Computed properties of MnFe3Al2 (P-3m1)

MnFe3Al2 was built from MnCo3Al2 (P-3m1; itself a constructed crystal) by replacing Co by Fe.

We optimised the atoms and lattice with plane-wave r2SCAN in VASP, keeping the symmetry. For comparison we relaxed it with the machine-learned potential SevenNet-l3i5.

Computing times, on virtual CPUs of a shared Intel Xeon server
Method | k-points | One run
r2SCAN (VASP) | 10×10×4 | not given
r2SCAN (GPAW) | 10×10×4 | 15 min on 8 CPUs
SevenNet-l3i5 | n/a | under 1 s on 1 CPU
PBEsol+DMFT (w2dynamics) | 10×10×4 | not given
One run is the wall time to compute the 12-atom cell from scratch, at fixed geometry with those k-points, plus any analysis of its bands, orbitals and charges, which differs between methods. DMFT's k-points and times are for primitive cells, which can have fewer atoms, and one run covers its bands and all the iterations of its loop.

r2SCAN tends to overstate a metal's moments. The formation energy's elemental references include antiferromagnetic fcc Mn. The density of states is a broadened average over interpolated bands, and can be 20% or more from the value at the Fermi level itself. Bulk MnFe3Al2 was computed with parallel spins. At its relaxed geometry under PBEsol, one antiparallel start ends within 15 meV per magnetic atom, so the true order is left open. That test may not hold for r2SCAN, which finds much larger moments.

Property | r2SCAN | SevenNet-l3i5
Formation energy (eV/atom) | −0.082 | −0.277
Spin moment per atom (μB) | 1.64 | n/a
Volume per atom (Å³) | 12.52 | 11.64
Bulk modulus (GPa) | n/a | 174
Density of states within 0.4 eV of E_F (states/eV per atom) | 0.90 | n/a

It has no band gap in r2SCAN, and the states at the Fermi level are mainly Fe d. Dynamical mean-field theory (PBEsol+DMFT in w2dynamics; U = 6.6 eV and J = 0.82 eV on Fe d; U = 6 eV and J = 0.76 eV on Mn d) describes the paramagnet at 600 K. Such results depend on U and J. The paramagnet is a metal whose carriers scatter off the localised d electrons of Mn, so no mass enhancement is given. It has unscreened d moments of up to 2.9 μB.

At 0 K, SevenNet-l3i5 finds no imaginary vibration in a supercell of 48 atoms.

The crystal is trigonal (P-3m1). Its primitive cell in extended XYZ format, in Å:
12
Lattice="0 2.0704 -3.586 0 2.0704 3.586 10.115 0 0" pbc="T T T"
Al 0 0 0
Al 5.058 0 0
Al 6.823 2.07 1.195
Al 3.292 2.07 -1.195
Mn 1.709 2.07 1.195
Mn 8.406 2.07 -1.195
Fe 2.547 0 0
Fe 7.568 0 0
Fe 4.299 2.07 1.195
Fe 5.816 2.07 -1.195
Fe 9.313 2.07 1.195
Fe 0.802 2.07 -1.195